Relaxed structures: amorphous Ge29Si10Se51.9Te9.2

A learned potential made each cell by melting and quenching, and set its density. DFT then relaxed only the atoms.

A cell of the glass (Ge23Se41Si8Te7), relaxed in r2SCAN-D3:
79
Lattice="13.3759 0 0 0 13.3759 0 0 0 13.3759" pbc="T T T"
Se 2.085 12.09 0.132
Ge 5.752 3.07 0.336
Si 4.106 13.22 0.382
Si 4.107 6.291 0.547
Se 4.503 8.585 0.589
Se 12.006 11.448 0.593
Se 9.723 3.79 0.891
Ge 1.914 8.842 0.93
Si 9.009 1.644 1.009
Se 1.872 6.207 1.197
Ge 12.447 0.168 1.451
Se 11.59 8.071 1.569
Si 9.439 8.688 1.611
Se 6.861 1.461 1.704
Ge 7.252 10.948 1.65
Se 5.364 4.935 1.852
Se 7.884 7.05 1.989
Ge 2.187 12.114 2.534
Se 10.155 0.53 2.726
Ge 6.018 8.79 2.733
Se 4.397 12.966 2.663
Ge 11.906 10.265 2.797
Se 9.261 10.244 3.248
Se 0.534 0.312 3.31
Te 2.072 9.812 3.773
Se 8.523 3.747 4.277
Se 2.108 5.752 4.783
Ge 9.351 1.636 4.851
Ge 0.109 4.264 4.896
Ge 9.508 7.459 5.131
Se 7.629 0.086 5.246
Se 4.656 2.68 5.161
Ge 4.552 10.03 5.152
Se 6.414 6.124 5.447
Se 11.967 8.412 5.566
Ge 6.643 3.794 5.781
Se 3.806 12.359 6.091
Ge 3.095 4.193 6.242
Se 11.318 11.901 6.224
Se 8.233 9.152 6.416
Se 10.974 1.984 6.553
Ge 12.363 6.135 6.634
Se 1.197 2.878 6.66
Te 3.553 8.509 7.139
Se 9.859 5.948 7.313
Ge 1.521 12.808 7.39
Ge 7.148 0.737 7.511
Ge 5.384 6.749 7.504
Ge 11.933 9.933 7.456
Si 10.752 0.047 7.811
Se 7.377 3.067 7.916
Ge 5.104 12.736 8.091
Si 8.82 7.852 8.162
Se 4.057 4.932 8.294
Te 0.959 10.304 8.332
Se 0.453 6.625 8.377
Se 8.805 13.1 8.928
Te 6.108 10.672 9.187
Se 7.026 6.987 9.323
Te 10.429 9.274 9.512
Te 3.111 0.162 9.575
Te 12.387 13.326 9.793
Se 10.409 3.431 10.511
Ge 12.522 6.572 10.468
Ge 4.009 11.098 10.913
Se 0.446 4.502 11.411
Se 1.045 8.132 11.542
Ge 11.182 1.456 11.583
Se 6.885 3.605 11.677
Se 3.966 5.679 11.767
Se 9.474 6.48 11.95
Si 9.039 4.281 12.148
Si 1.725 6.099 12.176
Se 5.647 12.285 12.408
Se 9.276 0.364 12.541
Ge 7.348 7.388 12.843
Se 8.524 9.707 13.114
Se 3.659 2.057 13.198
Se 12.839 1.918 13.298

A cell of the glass (Ge23Se41Si8Te7), relaxed in r2SCAN-D3:
79
Lattice="13.3759 0 0 0 13.3759 0 0 0 13.3759" pbc="T T T"
Se 10.184 0.501 0.154
Te 5.932 7.864 0.495
Se 0.217 10.36 0.612
Se 2.092 1.801 0.68
Se 10.872 4.13 1.053
Se 7.591 2.689 1.48
Ge 1.071 6.019 1.624
Se 4.25 3.904 2.161
Ge 7.948 0.33 2.362
Se 12.489 7.55 2.52
Si 1.745 0.679 2.599
Si 0.639 11.404 2.566
Se 2.832 12.032 2.661
Se 12.93 0.031 2.815
Se 8.617 7.395 2.888
Si 6.083 2.824 3.097
Se 0.574 4.253 3.22
Se 2.796 8.127 3.275
Se 5.752 10.222 3.388
Se 9.565 10.862 3.449
Se 5.745 0.683 3.804
Si 2.652 3.69 3.834
Ge 5.232 5.947 4.129
Ge 10.55 6.971 4.127
Si 0.657 8.306 4.128
Se 9.426 1.101 4.439
Ge 7.835 9.344 4.449
Se 2.469 1.575 4.582
Se 0.038 10.429 4.551
Se 10.495 4.7 4.75
Se 6.868 4.085 4.877
Ge 4.333 9.218 4.962
Ge 9.52 12.26 5.33
Se 3.412 4.945 5.584
Ge 7.269 1.073 5.922
Se 0.578 6.922 5.925
Se 10.566 8.536 5.91
Te 5.875 7.562 6.395
Se 7.526 12.068 6.541
Ge 5.163 3.068 6.558
Se 13.09 2.869 6.777
Si 11.277 4.203 6.859
Se 11.408 12.347 6.869
Te 2.996 10.155 6.994
Si 12.2 7.653 7.194
Se 9.712 2.862 7.794
Ge 3.985 8.049 8.193
Ge 11.725 1.526 8.336
Se 6.063 4.47 8.378
Se 11.477 5.89 8.411
Se 12.896 9.255 8.657
Ge 11.078 10.822 8.765
Te 2.27 6.244 8.894
Se 5.192 13.111 8.941
Te 8.785 9.723 9.175
Se 2.691 2.575 9.376
Ge 4.071 4.526 9.628
Se 8.719 0.429 10.09
Se 5.348 8.617 10.065
Si 3.835 0.873 10.401
Se 11.953 12.016 10.632
Ge 6.575 13.248 10.873
Te 2.047 12.61 11.02
Te 12.887 2.809 11.372
Se 8.875 3.933 11.429
Ge 9.84 12.392 11.65
Se 4.694 5.055 11.844
Ge 8.558 10.209 11.825
Ge 4.329 7.419 11.882
Se 5.314 1.561 12.003
Se 11.709 6.746 12.03
Ge 7.834 7.602 12.081
Se 2.108 8.106 12.238
Se 6.499 11.39 12.317
Ge 10.509 2.663 12.519
Ge 0.363 0.475 12.849
Ge 9.609 5.835 12.83
Ge 12.857 5.004 13.162
Ge 2.623 10.296 13.288

A cell of the glass (Ge23Se41Si8Te7), relaxed in r2SCAN-D3:
79
Lattice="13.3759 0 0 0 13.3759 0 0 0 13.3759" pbc="T T T"
Se 11.306 13.36 0.192
Se 11.115 9.525 0.572
Ge 0.435 12.571 0.564
Ge 12.677 3.915 0.918
Se 6.483 3.978 1.092
Se 7.807 11.736 1.119
Ge 10.233 11.588 1.257
Te 1.829 4.762 1.43
Te 7.542 7.574 1.382
Se 1.373 9.318 1.632
Te 11.638 6.353 1.783
Se 4.248 11.939 1.822
Ge 4.015 9.477 1.918
Ge 0.742 6.925 2.291
Se 8.672 1.566 2.689
Si 8.295 12.724 3.144
Se 12.65 2.566 3.184
Se 4.722 6.385 3.34
Se 10.227 11.625 3.655
Ge 3.996 2.277 3.784
Ge 10.452 2.252 4.114
Ge 4.535 12.222 4.12
Ge 12.418 4.789 4.507
Ge 12.635 9.16 4.471
Se 1.159 7.522 4.556
Se 9.904 4.398 4.79
Se 7.495 8.64 4.82
Se 6.778 12.697 4.841
Se 6.062 3.212 5.039
Ge 5.3 7.835 5.063
Se 3.167 0.326 5.22
Se 2.596 3.865 5.172
Si 4.59 4.85 5.201
Te 3.725 9.98 5.473
Se 10.976 0.691 5.837
Se 10.973 7.903 5.939
Se 13.124 10.656 6.602
Se 13.13 3.816 6.94
Se 4.921 6.39 6.898
Ge 7.615 9.467 7.032
Se 9.235 11.191 7.046
Si 11.08 9.785 7.147
Ge 11.371 2.335 7.473
Ge 5.374 10.598 7.55
Se 0.967 7.097 8.069
Se 5.755 12.858 8.102
Te 9.276 3.602 8.315
Se 8.266 7.505 8.27
Ge 12.23 5.547 8.596
Ge 0.524 9.38 9.023
Se 11.925 1.13 9.439
Se 11.314 9.68 9.435
Se 3.91 10.18 9.394
Se 2.382 0.51 9.487
Si 4.15 12.477 9.702
Si 9.377 8.46 9.988
Si 9.898 1.961 10.118
Si 1.522 6.352 10.201
Se 8.457 0.294 10.45
Se 3.747 6.489 10.411
Se 0.264 4.517 10.473
Te 7.182 5.005 11.105
Te 7.912 10.023 11.269
Se 10.214 6.998 11.519
Si 3.045 1.102 11.637
Se 3.927 3.174 11.585
Se 0.469 7.805 11.67
Se 0.913 11.482 11.737
Se 4.743 12.903 11.859
Se 10.295 2.949 12.177
Ge 6.225 2.656 12.265
Se 4.189 9.31 12.735
Ge 1.768 9.555 12.653
Ge 8.728 0.975 12.828
Ge 3.526 6.748 12.875
Ge 9.147 8.572 13.025
Ge 5.943 6.009 13.248
Se 1.513 1.342 13.295
Ge 8.808 4.78 13.281

A cell of the glass (Ge23Se42Si8Te8), relaxed in r2SCAN-D3:
81
Lattice="13.5046 0 0 0 13.5046 0 0 0 13.5046" pbc="T T T"
Se 6.276 0.145 0.088
Se 0.396 5.872 0.084
Ge 1.795 3.966 0.628
Se 11.104 9.104 0.763
Se 3.944 4.457 1.329
Se 7.461 8.199 1.621
Se 9.067 2.376 1.701
Ge 12.697 0.877 2.239
Ge 12.852 5.489 2.18
Ge 9.709 7.996 2.336
Si 6.3 13.149 2.308
Se 1.043 13.047 2.416
Se 0.305 3.222 2.494
Te 10.261 5.445 2.519
Se 4.81 11.464 2.477
Se 3.903 7.801 2.987
Se 8.355 12.44 3.091
Se 5.602 1.661 3.168
Si 6.088 7.49 3.344
Si 9.227 0.994 3.53
Ge 3.729 5.356 3.695
Se 6.368 5.311 3.881
Se 0.324 6.725 3.914
Ge 2.392 0.966 4.039
Se 11.408 0.931 4.23
Se 10.354 9.32 4.197
Ge 3.801 12.412 4.474
Si 6.225 1.308 5.34
Te 6.29 9.065 5.314
Ge 12.007 5.95 5.435
Se 2.684 10.525 5.437
Se 8.443 1.914 5.468
Si 8.742 8.806 5.721
Se 12.49 10.922 6
Se 5.742 12.705 5.951
Se 1.336 0.625 6.214
Se 9.025 6.702 6.443
Se 0.109 3.984 6.509
Ge 1.07 11.82 6.633
Se 5.205 2.886 6.679
Ge 6.53 6.257 6.657
Ge 10.834 12.438 7.023
Se 8.798 10.581 7.237
Se 2.921 6.53 7.299
Se 12.964 7.549 7.303
Si 0.936 5.753 7.787
Ge 12.71 3.376 8.72
Se 10.294 3.599 8.735
Ge 3.813 12.152 8.718
Te 7.55 0.16 8.922
Te 5.256 1.647 8.958
Ge 11.18 7.636 8.998
Se 1.422 11.559 8.966
Se 0.016 1.186 9.106
Ge 10.135 9.876 9.134
Te 7.126 5.326 9.282
Se 4.631 9.406 9.425
Se 11.149 11.932 9.481
Ge 2.439 8.053 9.59
Ge 9.624 5.713 9.784
Se 0.473 4.996 9.906
Ge 9.607 1.306 10.288
Se 12.48 8.27 10.921
Ge 5.913 7.62 10.963
Te 3.651 6.12 11.15
Se 8.769 9.379 11.061
Se 4.09 12.6 11.185
Ge 0.269 1.381 11.479
Si 3.947 10.399 11.485
Se 8.158 2.678 11.798
Se 1.906 9.674 12.074
Ge 10.489 8.105 12.201
Te 2.529 2.257 12.364
Se 11.983 2.652 12.426
Te 9.774 5.63 12.398
Se 13.393 12.725 12.368
Se 5.3 9.403 13.002
Se 9.718 12.916 12.953
Si 8.303 1.141 13.44
Ge 3.196 7.868 13.357
Ge 11.743 0.518 13.466

A cell of the glass (Ge23Se41Si8Te7), relaxed in r2SCAN-D3:
79
Lattice="13.3759 0 0 0 13.3759 0 0 0 13.3759" pbc="T T T"
Ge 7.57 7.623 0.036
Se 10.007 7.45 0.062
Ge 1.948 5.738 0.418
Se 4.045 7.381 0.359
Ge 4.531 1.985 0.859
Si 3.575 9.503 0.887
Se 0.955 2.967 1.114
Se 10.941 3.807 1.492
Se 1.476 9.906 1.555
Se 6.932 2.587 1.859
Ge 6.517 4.99 1.956
Se 0.217 6.539 2.038
Ge 7.06 9.109 1.993
Ge 11.172 9.195 2.025
Te 8.972 10.805 2.017
Se 5.105 10.465 2.238
Si 13.017 4.384 2.416
Te 3.831 5.203 2.533
Se 3.503 0.816 2.83
Ge 8.479 5.842 3.356
Se 6.998 7.798 3.983
Se 12.218 11.223 4.111
Ge 6.531 2.45 4.241
Te 10.843 7.534 4.199
Ge 12.835 1.374 4.339
Te 3.804 2.807 4.298
Se 6.918 0.174 4.505
Se 13.317 3.882 4.582
Se 2.52 10.551 4.678
Se 10.453 1.457 5.315
Ge 10.01 11.838 5.251
Ge 8.887 8.966 5.361
Te 7.561 4.475 5.514
Ge 0.388 10.383 5.711
Se 6.016 10.571 6.106
Te 0.13 7.842 6.278
Se 4.41 6.693 6.469
Si 3.831 11.075 6.47
Se 3.808 13.305 6.643
Se 0.248 1.005 6.88
Ge 6.337 13.02 6.893
Si 11.515 2.015 7.218
Se 8.397 7.356 7.172
Ge 2.463 7.83 7.508
Ge 12.974 12.024 7.48
Se 11.762 4.266 7.596
Se 10.693 11.649 7.642
Se 4.369 3.13 7.842
Ge 6.301 8.166 8.073
Si 4.311 5.371 8.399
Se 3.063 9.993 8.353
Ge 7.627 3.927 9.03
Se 10.668 1.424 9.253
Se 2.391 6.225 9.308
Se 10.683 8.361 9.645
Si 11.013 3.666 9.676
Se 6.099 5.953 9.662
Ge 1.15 2.812 9.857
Se 0.371 11.783 9.853
Se 3.835 13.28 9.929
Ge 4.682 2.173 10.077
Se 9.382 4.797 10.637
Ge 12.333 9.763 10.615
Se 6.865 2.349 10.818
Ge 0.466 0.615 11.209
Se 12.802 4.165 11.167
Te 3.104 3.617 11.503
Se 0.575 8.339 11.474
Se 7.479 9.024 11.467
Si 9.743 8.927 11.656
Se 3.678 10.381 12.023
Se 10.9 10.825 12.204
Si 3.825 12.744 12.152
Se 11.791 0.683 12.571
Ge 1.129 10.506 12.574
Se 6.838 5.419 12.998
Se 1.866 0.046 13.12
Ge 12.331 2.842 13.225
Se 5.607 13.282 13.347

A cell of the glass (Ge23Se41Si8Te7), relaxed in r2SCAN-D3:
79
Lattice="13.3759 0 0 0 13.3759 0 0 0 13.3759" pbc="T T T"
Ge 1.321 9.208 0.309
Ge 0.131 5.875 0.999
Se 3.858 8.1 1.288
Se 12.349 1.427 1.472
Si 11.271 12.796 1.512
Ge 9.37 6.43 1.725
Se 2.126 12.717 1.721
Se 8.961 13.175 1.687
Ge 3.862 5.622 1.797
Se 13.095 8.162 1.867
Ge 8.014 10.585 1.932
Se 7.255 3.396 2.464
Te 11.384 4.678 2.472
Se 5.912 11.547 2.647
Si 0.338 0.153 2.839
Se 1.765 5.196 2.92
Se 6.635 7.364 3.166
Se 12.116 11.927 3.414
Se 10.271 8.211 3.614
Ge 5.577 5.058 3.718
Ge 3.071 13.084 4.046
Ge 1.526 7.373 4.245
Ge 7.032 12.896 4.308
Ge 7.562 2.11 4.388
Se 1.149 1.24 4.597
Ge 11.221 6.122 4.576
Ge 8.316 7.483 4.841
Ge 4.896 8.719 4.758
Se 2.075 10.853 4.887
Se 9.009 11.549 4.99
Te 9.951 2.042 5.345
Se 9.167 5.464 5.724
Se 13.183 6.29 5.804
Te 3.705 6.636 5.848
Se 5.952 2.767 5.997
Se 6.93 8.617 6.555
Te 5.714 12.365 6.613
Si 7.706 10.798 6.684
Si 1.24 11.286 6.912
Se 12.395 11.874 7.138
Se 10.805 8.474 7.164
Ge 6.957 1.339 7.648
Te 0.154 3.026 7.611
Se 2.405 13.104 7.736
Ge 9.551 1.156 7.901
Se 1.159 9.231 7.966
Si 12.36 9.856 8.168
Se 8.494 10.98 8.793
Ge 13.203 5.408 8.912
Se 9.492 3.403 9.021
Si 9.72 9.033 9.064
Se 2.292 5.29 9.273
Se 5.517 2.123 9.373
Se 8.45 7.302 9.8
Si 0.237 2.237 9.943
Ge 2.533 12.838 10.076
Se 11.507 9.675 10.3
Se 11.946 0.654 10.408
Ge 10.725 2.71 10.871
Se 4.248 8.269 10.877
Se 1.025 11.285 10.923
Se 4.651 12.017 10.852
Se 2.207 1.653 10.974
Ge 6.021 0.557 11.055
Se 8.35 13.274 11.091
Se 12.778 3.994 11.241
Ge 2.61 6.534 11.226
Se 0.635 7.589 11.892
Ge 8.38 7.722 12.142
Ge 0.141 12.975 12.515
Te 6.979 9.971 12.683
Te 3.443 4.606 12.785
Se 6.69 6.184 12.887
Si 5.291 8.015 12.852
Se 9.716 2.999 13.028
Ge 8.282 1.119 13.104
Se 11.591 11.478 13.113
Se 10.455 7.592 13.191
Se 5.974 1.528 13.251
